Relaxed structures from a DFT study of one Ta atom on free-standing monolayer h-BN with a six-atom hole (one ring) whose 6 rim atoms each carry one H

They can include metastable forms and reference structures, such as a clean host or a free molecule. Learned potentials proposed many of the starting structures, and made any amorphous part.

A slab (B33H6N33Ta, net moment 1 μB), relaxed in r2SCAN+rVV10:
73
Lattice="14.9964 0 0 -7.4982 12.9873 0 0 0 14" pbc="T T F"
H 5.615 11.894 5.884
H 7.475 11.387 6.544
N 4.975 11.529 6.587
H 13.527 0.848 6.714
B 4.996 10.057 6.728
B 3.729 12.282 6.737
N 11.252 0.736 6.779
B 12.484 1.469 6.82
N 3.743 9.375 6.821
N 8.76 0.738 6.943
B 9.998 1.465 6.887
N 10.01 2.902 6.935
N 12.509 2.888 6.936
N 5.007 7.225 6.915
B 3.754 7.934 6.901
B 6.258 7.95 6.924
N 1.259 9.391 6.942
N 6.243 9.389 6.863
B 2.502 10.105 6.871
N 2.506 11.557 6.873
B 1.255 12.282 6.946
N 6.27 0.739 7.049
B 7.511 1.463 7
N 5.02 2.905 7.049
N 7.515 2.905 6.999
B -1.231 3.625 6.999
B 3.772 3.627 7.048
B 6.267 3.63 7.016
B 8.76 3.631 6.976
B 11.257 3.626 6.95
N -1.24 5.067 6.994
N 1.266 5.068 7.019
N 3.765 5.066 7.005
N 6.265 5.069 6.994
N 8.761 5.07 6.992
N 11.259 5.066 6.981
B -2.487 5.788 6.992
B 0.013 5.785 7.004
B 2.512 5.783 6.994
B 5.013 5.786 6.973
B 7.513 5.798 6.996
B 10.009 5.797 6.992
N -2.485 7.228 7.009
N 0.012 7.227 6.993
N 2.507 7.223 6.954
N 7.509 7.237 6.996
N 10.008 7.237 7.01
B -1.238 7.949 7.009
B 1.259 7.945 6.963
B -3.736 7.952 7.028
B 8.757 7.977 7.022
N -1.233 9.392 7.025
B 0.01 10.113 6.992
N 0.016 11.558 7.003
B -1.233 12.281 7.049
N 3.774 0.746 7.11
H 1.514 0.876 7.113
B 2.55 1.476 7.104
B 5.023 1.464 7.073
H 0.025 1.953 7.118
N 2.525 2.902 7.08
N 0.016 2.958 7.066
B 1.267 3.627 7.059
N -3.727 9.388 7.066
N 8.757 9.411 7.082
B -4.983 10.108 7.109
B -2.485 10.114 7.062
N -2.473 11.559 7.087
H -5.799 12.032 7.139
B -3.725 12.278 7.123
B 7.491 10.153 7.209
N -4.924 11.529 7.157
Ta 6.62 11.951 8.116

A slab (B33H6N33Ta, net moment 1 μB), relaxed in r2SCAN+rVV10:
73
Lattice="14.9964 0 0 -7.4982 12.9873 0 0 0 14" pbc="T T F"
H -0.014 2.205 5.883
H 13.614 0.842 6.548
N -0.011 2.938 6.59
H 1.459 0.869 6.725
B 1.265 3.64 6.746
B -1.296 3.655 6.736
B 2.518 1.463 6.837
N 2.5 2.896 6.793
N -1.26 5.081 6.829
N 12.498 2.908 6.872
B 3.758 3.618 6.904
B 11.245 3.615 6.937
N 1.248 5.061 6.882
N 11.242 5.061 6.928
B -2.514 5.792 6.913
B -0.008 5.791 6.88
N 3.734 0.732 6.961
N 6.246 0.727 7.004
N 8.753 0.724 7.028
B 5 1.447 6.973
B 7.505 1.443 7.012
B 10.019 1.438 7.037
N 4.997 2.889 6.954
N 7.499 2.887 7.011
N 10.002 2.888 7.011
B 6.253 3.608 6.995
B 8.754 3.604 7.013
N 6.246 5.049 7.017
N 8.746 5.049 7.012
N 3.747 5.054 6.959
B 2.501 5.782 6.96
B 5 5.773 7.019
B 7.498 5.767 7.036
B 9.993 5.775 6.99
N -2.506 7.227 6.97
N -0.005 7.224 6.955
N 2.494 7.216 7.019
N 9.993 7.215 7.028
B -3.756 7.942 7.017
B -1.257 7.947 6.979
B 1.245 7.944 7.008
N -3.752 9.379 7.047
N -1.255 9.386 7.013
N 1.243 9.381 7.042
B -2.505 10.106 7.029
B -0.005 10.107 7.028
N -2.501 11.55 7.021
N -0.006 11.548 7.03
B -3.754 12.264 7.032
B -1.252 12.269 7.015
B 1.247 12.269 7.048
N 11.261 0.72 7.095
N 4.994 7.21 7.07
N 7.495 7.209 7.074
B 3.744 7.936 7.07
B 6.245 7.927 7.099
B 8.744 7.929 7.077
N 3.739 9.371 7.11
N 6.247 9.368 7.144
N 8.739 9.372 7.121
B -5.001 10.098 7.098
B 2.493 10.104 7.082
B 4.988 10.096 7.149
N -4.954 11.517 7.11
N 2.486 11.543 7.085
B 3.738 12.271 7.126
B 12.538 1.445 7.217
B 7.492 10.063 7.153
H 7.491 11.26 7.184
N 4.939 11.509 7.177
H -5.829 12.012 7.173
H 5.812 12.015 7.16
Ta -0.461 1.303 8.117

A slab (B33H6N33Ta, net moment 1 μB), relaxed in r2SCAN+rVV10:
73
Lattice="14.9964 0 0 -7.4982 12.9873 0 0 0 14" pbc="T T F"
H 13.347 0.959 5.516
B 12.601 1.392 6.348
N 11.258 0.728 6.626
N 12.504 2.888 6.621
B 10.001 1.445 6.688
H -0.02 1.941 6.672
N 0.005 2.948 6.718
N 10.005 2.891 6.705
B -1.239 3.629 6.705
B 11.255 3.618 6.686
N 4.956 11.523 6.726
H 5.816 12.049 6.683
B 3.745 12.26 6.711
N 6.264 0.726 6.848
N 8.758 0.725 6.765
B 7.51 1.447 6.808
N 2.517 2.888 6.839
N 7.51 2.89 6.808
B 1.26 3.613 6.798
B 6.262 3.612 6.837
B 8.755 3.613 6.776
N -1.242 5.066 6.778
N 1.263 5.057 6.83
N 6.261 5.053 6.843
N 8.759 5.053 6.808
N 11.258 5.055 6.763
B -2.489 5.781 6.79
B 0.012 5.779 6.82
B 7.509 5.773 6.837
B 10.008 5.774 6.807
N -2.488 7.219 6.837
N 0.012 7.22 6.848
N 10.01 7.214 6.849
N 1.26 9.381 6.85
N 3.758 9.379 6.835
N 6.264 9.378 6.844
B 2.508 10.101 6.825
B 5.007 10.104 6.805
N 0.011 11.546 6.839
N 2.498 11.544 6.783
B 1.256 12.267 6.794
N 3.765 0.731 6.89
H 1.504 0.866 6.884
B 5.018 1.449 6.865
B 2.54 1.461 6.871
N 5.013 2.891 6.854
B 3.766 3.614 6.85
N 3.762 5.055 6.852
B 2.511 5.776 6.851
B 5.011 5.775 6.852
N 2.511 7.218 6.859
N 5.01 7.216 6.855
N 7.51 7.214 6.856
B -3.736 7.937 6.857
B -1.237 7.94 6.852
B 1.261 7.94 6.855
B 3.76 7.939 6.853
B 6.259 7.933 6.854
B 8.76 7.932 6.866
N -3.732 9.375 6.886
N -1.236 9.381 6.867
N 8.756 9.375 6.892
B -4.98 10.098 6.908
B -2.485 10.102 6.881
B 0.012 10.103 6.853
B 7.511 10.072 6.875
H 7.508 11.266 6.888
N -4.931 11.515 6.939
N -2.479 11.546 6.886
B -3.729 12.265 6.907
B -1.235 12.268 6.858
H -5.801 12.017 6.955
Ta 12.337 1.549 8.484

A slab (B33H6N33Ta, net moment 1 μB), relaxed in r2SCAN+rVV10:
73
Lattice="14.9964 0 0 -7.4982 12.9873 0 0 0 14" pbc="T T F"
H -7.17 12.922 5.731
H 5.361 11.767 5.987
H -0.007 2.038 6.457
H -5.77 11.999 6.473
N -0.005 2.989 6.802
N -4.965 11.552 6.918
N 4.988 11.564 6.932
N 12.505 2.848 7.025
B -1.27 3.623 6.984
B 1.232 3.643 7.043
N 8.689 9.464 7.047
B -5.033 10.131 7.046
N 11.24 0.736 7.096
B 12.562 1.37 7.068
B 9.986 1.467 7.133
N 2.478 2.907 7.14
N 9.987 2.904 7.11
B 3.735 3.637 7.148
B 8.737 3.636 7.124
B 11.251 3.602 7.075
N -1.275 5.067 7.136
N 6.232 5.082 7.132
N 8.73 5.08 7.105
N 11.231 5.06 7.1
B 4.981 5.801 7.147
B 7.482 5.811 7.11
B 9.979 5.804 7.102
N 4.975 7.244 7.149
N 7.474 7.254 7.089
N 9.963 7.257 7.105
B 6.227 7.975 7.096
B 8.708 8.01 7.077
N 6.209 9.415 7.057
B 4.967 10.083 7.08
B 7.424 10.27 7.078
B -3.771 12.291 7.124
B 3.704 12.299 7.105
N 8.732 0.747 7.197
N 3.721 0.754 7.188
N 6.228 0.75 7.209
B 4.982 1.475 7.182
B 7.481 1.472 7.189
N 4.982 2.916 7.167
N 7.484 2.914 7.154
B 6.236 3.64 7.152
N 1.229 5.079 7.18
N 3.729 5.077 7.16
B -2.523 5.791 7.152
B -0.028 5.792 7.185
B 2.476 5.796 7.206
N -2.528 7.236 7.206
N -0.028 7.237 7.25
B -3.78 7.965 7.169
B -1.281 7.958 7.248
B 3.723 7.952 7.212
N -3.779 9.406 7.18
N 3.716 9.399 7.212
B -2.532 10.126 7.235
B 2.468 10.12 7.25
N -2.522 11.573 7.249
N 2.479 11.568 7.236
B 2.507 1.492 7.28
N 2.473 7.237 7.251
B 1.221 7.956 7.27
N -1.279 9.404 7.276
N 1.222 9.403 7.29
B -0.031 10.125 7.294
N -0.023 11.571 7.293
B -1.275 12.293 7.261
B 1.223 12.294 7.252
Ta 6.979 12.643 7.26
H 1.465 0.902 7.57
H 7.367 11.154 8.269

A slab (B33H6N33Ta, net moment 1 μB), relaxed in r2SCAN+rVV10:
73
Lattice="14.9964 0 0 -7.4982 12.9873 0 0 0 14" pbc="T T F"
H 7.517 11.207 5.844
H 0.045 2.023 5.887
N -0.002 2.982 6.224
H 5.776 12.027 6.209
B -1.252 3.626 6.412
N 4.919 11.52 6.38
N 11.24 0.736 6.538
B 12.46 1.474 6.547
N 12.487 2.894 6.468
B 1.256 3.618 6.467
B 11.232 3.62 6.541
N 6.259 9.413 6.535
B 4.982 10.108 6.493
B 7.514 10.12 6.478
B 3.725 12.271 6.512
N 8.735 0.733 6.648
B 9.981 1.456 6.586
N 2.465 2.855 6.605
N 9.984 2.898 6.589
B 8.73 3.617 6.64
N 3.733 5.045 6.645
N -1.261 5.064 6.564
N 1.244 5.064 6.589
N 8.734 5.062 6.641
N 11.235 5.061 6.585
B -2.507 5.78 6.61
B -0.004 5.78 6.597
B 2.491 5.777 6.639
B 9.985 5.779 6.633
N 4.994 7.227 6.639
N 7.49 7.231 6.639
B 3.74 7.943 6.636
B 6.242 7.957 6.618
N 3.739 9.384 6.596
B 2.49 10.109 6.628
N 2.48 11.554 6.615
H 13.521 0.872 6.651
B 7.482 1.453 6.705
N 4.979 2.888 6.74
N 7.483 2.896 6.688
B 3.71 3.584 6.667
B 6.224 3.612 6.7
N 6.235 5.059 6.667
B 4.981 5.774 6.655
B 7.482 5.781 6.651
N -2.508 7.223 6.67
N -0.008 7.224 6.659
N 2.492 7.223 6.661
N 9.989 7.226 6.674
B -3.755 7.939 6.694
B -1.254 7.943 6.692
B 1.244 7.943 6.668
B 8.74 7.945 6.662
N -1.257 9.387 6.746
N 1.241 9.388 6.679
N 8.752 9.403 6.665
B -0.004 10.11 6.72
N -0.008 11.553 6.728
B 1.237 12.276 6.667
N 6.236 0.729 6.783
B 2.385 1.368 6.808
B 4.974 1.448 6.824
N -3.754 9.387 6.769
B -4.998 10.087 6.842
B -2.498 10.109 6.801
B -1.25 12.279 6.787
Ta -6.817 12.841 6.837
N 3.737 0.719 6.94
N -2.499 11.55 6.855
B -3.719 12.294 6.981
N -5.004 11.541 7.166
H 1.523 1.107 7.933
H -5.285 11.621 8.156

A slab (B33H6N33Ta, net moment 1 μB), relaxed in r2SCAN+rVV10:
73
Lattice="14.9964 0 0 -7.4982 12.9873 0 0 0 14" pbc="T T F"
H 0.384 0.138 6.039
H 5.271 11.673 6.189
H 13.424 0.818 6.393
H 0.041 2.019 6.789
H -5.752 11.958 6.976
N 5.002 11.525 7.174
N 0.019 2.92 7.264
N -4.926 11.492 7.343
N 11.249 0.672 7.441
B 4.998 10.049 7.417
B 3.712 12.249 7.396
B 12.595 1.295 7.479
B 10.012 1.409 7.517
N 10.014 2.849 7.549
N 12.534 2.796 7.498
N 2.508 2.853 7.547
B 11.285 3.541 7.549
B -1.247 3.564 7.458
B 1.257 3.585 7.483
B 6.257 7.92 7.535
N 3.751 9.354 7.539
N 6.248 9.372 7.485
B -5.003 10.081 7.521
N 2.493 11.509 7.532
B -3.735 12.235 7.529
Ta 6.941 12.73 7.476
N 3.752 0.7 7.575
N 6.256 0.695 7.591
N 8.754 0.69 7.562
B 5.011 1.42 7.571
B 7.508 1.417 7.575
N 5.011 2.862 7.566
N 7.511 2.86 7.565
B 3.764 3.583 7.556
B 6.265 3.585 7.566
B 8.768 3.579 7.566
N -1.246 5.01 7.613
N 1.259 5.022 7.625
N 3.759 5.024 7.574
N 6.26 5.029 7.563
N 8.758 5.025 7.576
N 11.26 5.003 7.597
B -2.494 5.733 7.643
B 0 5.735 7.64
B 2.506 5.742 7.625
B 5.01 5.747 7.568
B 10.01 5.745 7.596
B 7.512 5.753 7.57
N 2.505 7.186 7.644
N 5.006 7.193 7.561
N 7.502 7.201 7.564
N 9.991 7.2 7.612
B 3.754 7.904 7.589
B 8.738 7.948 7.576
N 1.25 9.347 7.647
N 8.709 9.411 7.552
B 2.492 10.067 7.568
B 7.457 10.2 7.551
B -1.246 12.238 7.645
B 1.244 12.238 7.59
B 2.537 1.434 7.671
N -2.501 7.181 7.692
N 0.001 7.181 7.685
B -3.751 7.91 7.663
B -1.252 7.902 7.697
B 1.249 7.902 7.664
N -1.25 9.348 7.699
N -3.754 9.353 7.656
B -2.502 10.072 7.671
B -0.003 10.07 7.672
N -2.49 11.517 7.656
N 0.002 11.514 7.656
H 1.499 0.842 7.961

A slab (B33H6N33Ta, net moment 1 μB), relaxed in r2SCAN+rVV10:
73
Lattice="14.9964 0 0 -7.4982 12.9873 0 0 0 14" pbc="T T F"
H 5.598 11.906 5.879
H 13.591 0.786 6.553
N 4.966 11.537 6.587
B 4.995 10.082 6.744
H 7.489 11.299 6.729
B 3.702 12.292 6.733
N 6.256 9.384 6.791
B 7.507 10.084 6.834
N 2.484 11.548 6.824
N 8.753 0.73 6.922
N 11.245 0.719 6.869
B 10.006 1.451 6.933
N 7.511 7.225 6.95
B 6.26 7.933 6.9
N 1.256 9.389 6.949
N 3.756 9.386 6.879
B 2.496 10.108 6.876
B 1.242 12.278 6.907
N 6.263 0.735 7.016
B 7.51 1.455 6.982
N 7.515 2.897 7.005
N 10.014 2.891 7.007
B 6.269 3.619 7.028
B 8.77 3.614 7.008
B 11.279 3.601 7.034
N 6.266 5.063 7.011
N 8.764 5.059 7.006
N 11.264 5.055 7.024
B -2.487 5.783 7.042
B 5.015 5.78 7.013
B 7.517 5.778 6.99
B 10.017 5.776 7.007
N -2.489 7.228 7.023
N 0.011 7.23 7.036
N 2.512 7.229 7.013
N 5.011 7.225 6.955
N 10.008 7.224 6.997
B -3.737 7.946 7.007
B -1.241 7.947 7.021
B 1.257 7.946 7.002
B 3.758 7.94 6.956
B 8.761 7.943 6.966
N -3.738 9.387 7.01
N -1.241 9.39 7.004
N 8.748 9.396 6.953
B -4.983 10.115 7.017
B -2.49 10.113 7.018
B 0.004 10.111 6.971
N -2.484 11.556 7.033
N 0.002 11.553 6.962
B -1.242 12.278 7.006
N 3.768 0.743 7.101
B 2.545 1.477 7.132
B 5.02 1.46 7.063
N 2.525 2.902 7.13
N 5.019 2.902 7.063
N 12.521 2.884 7.094
B -1.243 3.624 7.121
B 1.265 3.629 7.139
B 3.772 3.625 7.088
N -1.239 5.072 7.08
N 1.268 5.073 7.101
N 3.768 5.067 7.062
B 0.011 5.785 7.076
B 2.514 5.786 7.062
N -4.936 11.529 7.086
H -5.803 12.039 7.142
B -3.731 12.278 7.078
H 1.509 0.879 7.157
B 12.531 1.417 7.217
H 0.015 1.956 7.152
N 0.017 2.965 7.169
Ta 6.149 12.744 8.121

A slab (B33H6N33Ta, net moment 1 μB), relaxed in r2SCAN+rVV10:
73
Lattice="14.9964 0 0 -7.4982 12.9873 0 0 0 14" pbc="T T F"
H 0.125 2.528 5.67
H 13.389 0.773 6.169
N 0.023 2.885 6.63
B 12.52 1.415 6.833
N 12.503 2.868 6.8
B -1.267 3.61 6.788
N 10 2.864 7.046
B 1.284 3.619 6.962
B 11.245 3.585 6.968
N -1.253 5.032 6.955
N 11.245 5.027 7.044
B -2.507 5.755 7.037
B -0.001 5.763 7.02
N 6.227 0.702 7.147
N 8.75 0.704 7.117
N 11.28 0.704 7.083
B 7.484 1.419 7.133
B 10.009 1.42 7.085
N 2.475 2.877 7.141
N 7.491 2.863 7.148
B 8.742 3.581 7.12
N 1.249 5.047 7.055
N -2.502 7.191 7.105
N -0.003 7.198 7.078
B -1.254 7.92 7.1
B 1.249 7.923 7.134
N -1.252 9.359 7.127
N 1.247 9.362 7.142
B -0.004 10.085 7.12
N -0.004 11.527 7.107
B -1.257 12.247 7.138
B 1.243 12.248 7.117
Ta 0.151 0.694 7.179
N 3.694 0.696 7.228
B 2.367 1.39 7.22
B 4.95 1.412 7.18
N 4.981 2.862 7.189
B 3.733 3.582 7.184
B 6.234 3.578 7.188
N 3.743 5.033 7.191
N 6.242 5.026 7.226
N 8.744 5.025 7.168
B 4.994 5.75 7.238
B 7.492 5.744 7.239
B 9.993 5.746 7.152
B 2.503 5.762 7.154
N 2.498 7.202 7.178
N 9.995 7.187 7.239
B -3.751 7.912 7.196
B 3.747 7.92 7.248
B -2.501 10.082 7.194
B 2.496 10.085 7.195
N -2.497 11.522 7.197
N 2.49 11.527 7.16
B 3.738 12.249 7.238
N 4.997 7.195 7.289
N 7.495 7.19 7.323
B 8.747 7.906 7.345
N -3.746 9.347 7.253
N 3.745 9.359 7.27
B -3.742 12.25 7.339
B 6.246 7.911 7.359
N 6.251 9.363 7.449
B -4.981 10.07 7.448
B 4.985 10.083 7.409
N 8.747 9.352 7.463
B 7.502 10.044 7.49
H 7.508 11.27 7.537
N 4.919 11.499 7.482
N -4.912 11.475 7.599
H 5.765 12.017 7.675
H -5.719 11.975 7.948
H 1.603 0.905 8.33

A slab (B33H6N33Ta, net moment 1 μB), relaxed in r2SCAN+rVV10:
73
Lattice="14.9964 0 0 -7.4982 12.9873 0 0 0 14" pbc="T T F"
H 7.353 11.031 5.741
H 13.493 0.839 6.552
B 12.46 1.46 6.774
N 12.494 2.886 6.82
N -1.254 5.066 6.838
N 11.245 5.059 6.848
B -2.502 5.782 6.827
N -2.498 7.223 6.831
Ta -6.991 12.43 6.755
N 11.249 0.733 6.946
B 9.992 1.457 6.945
N 9.993 2.898 6.901
B -1.254 3.627 6.877
B 8.743 3.625 6.931
B 11.241 3.619 6.859
N 8.744 5.065 6.913
B 0.001 5.782 6.885
B 9.994 5.785 6.878
N 0 7.225 6.875
N 9.998 7.226 6.885
B -3.748 7.936 6.87
B -1.249 7.944 6.863
B 1.251 7.946 6.922
B 8.745 7.958 6.932
N -3.739 9.38 6.942
N -1.25 9.39 6.906
N 1.246 9.389 6.936
B 0.001 10.11 6.928
N 8.744 0.735 6.977
B 7.498 1.458 7.004
N 7.495 2.9 6.99
N -0.009 2.963 7.015
B 1.245 3.624 7.038
B 6.247 3.626 7.023
N 1.253 5.063 6.953
N 3.75 5.06 7.021
N 6.247 5.066 7.001
B 2.501 5.785 6.977
B 5.001 5.796 7.019
B 7.495 5.797 6.955
N 2.499 7.225 6.958
N 5.005 7.239 7.035
N 7.497 7.236 6.961
B 3.751 7.949 7.008
B 6.259 7.988 7.041
N 3.741 9.385 7.037
N 8.76 9.394 6.972
B -2.496 10.104 6.968
B 2.498 10.109 6.99
B 7.519 10.232 6.966
N -0.006 11.556 6.952
N 2.488 11.554 6.98
B -1.248 12.278 7.016
B 1.246 12.276 6.961
N 6.247 0.733 7.055
B 5.005 1.457 7.136
N 2.493 2.878 7.128
N 4.996 2.895 7.088
B 3.748 3.618 7.074
N 6.263 9.428 7.113
B -4.993 10.059 7.075
N -2.503 11.555 7.056
B 3.74 12.27 7.076
H -0.032 1.963 7.159
B 4.996 10.103 7.161
B -3.728 12.27 7.243
N 3.753 0.723 7.278
B 2.519 1.456 7.295
N 4.918 11.521 7.306
N -4.99 11.517 7.362
H 5.784 11.989 7.576
H 1.487 0.932 7.754
H -5.482 11.668 8.259

A slab (B33H6N33Ta, net moment 1 μB), relaxed in r2SCAN+rVV10:
73
Lattice="14.9964 0 0 -7.4982 12.9873 0 0 0 14" pbc="T T F"
H 7.513 11.259 6.044
N -2.477 7.217 6.317
N 0.024 7.219 6.344
N 2.522 7.213 6.35
B -3.728 7.936 6.33
B -1.229 7.944 6.32
B 1.275 7.943 6.339
N -3.726 9.374 6.341
N -1.227 9.384 6.311
N 1.275 9.384 6.332
B -2.48 10.107 6.337
B 0.024 10.108 6.319
B 7.519 10.062 6.324
N 0.024 11.55 6.323
B -1.232 12.268 6.345
N 3.698 0.727 6.444
N 6.253 0.723 6.378
N 8.791 0.722 6.387
B 2.388 1.417 6.435
B 4.979 1.433 6.408
B 7.524 1.434 6.379
B 10.07 1.431 6.421
N 5.008 2.878 6.403
N 7.521 2.878 6.376
N 10.034 2.878 6.398
B 3.763 3.597 6.434
B 6.267 3.593 6.384
B 8.779 3.593 6.376
B 11.28 3.6 6.428
N 3.767 5.043 6.408
N 6.269 5.039 6.386
N 8.773 5.04 6.37
N 11.274 5.048 6.379
N -1.226 5.061 6.428
N 1.269 5.05 6.435
B -2.483 5.779 6.366
B 0.021 5.783 6.407
B 2.526 5.773 6.39
B 5.021 5.763 6.397
B 7.522 5.758 6.379
B 10.021 5.765 6.367
N 5.022 7.208 6.404
N 7.521 7.205 6.393
N 10.019 7.21 6.365
B 3.774 7.935 6.37
B 6.273 7.925 6.421
B 8.769 7.925 6.395
N 3.773 9.374 6.386
N 6.277 9.377 6.447
N 8.764 9.377 6.411
B 2.527 10.107 6.376
N -2.483 11.55 6.357
N 2.531 11.548 6.4
B 1.282 12.269 6.363
Ta -0.06 0.599 6.509
N 11.34 0.722 6.484
B 12.67 1.419 6.493
N 2.501 2.878 6.489
N 12.537 2.897 6.513
B -4.971 10.092 6.47
B 5.017 10.094 6.524
B -3.739 12.268 6.487
B 3.784 12.274 6.545
B -1.259 3.636 6.563
B 1.29 3.622 6.554
N -4.922 11.495 6.668
N 4.974 11.499 6.746
N 0.013 2.881 6.793
H -5.739 11.976 7.034
H 5.767 11.934 7.216
H 13.497 0.953 7.586
H 0.013 2.577 7.779
H 7.563 12.585 7.956
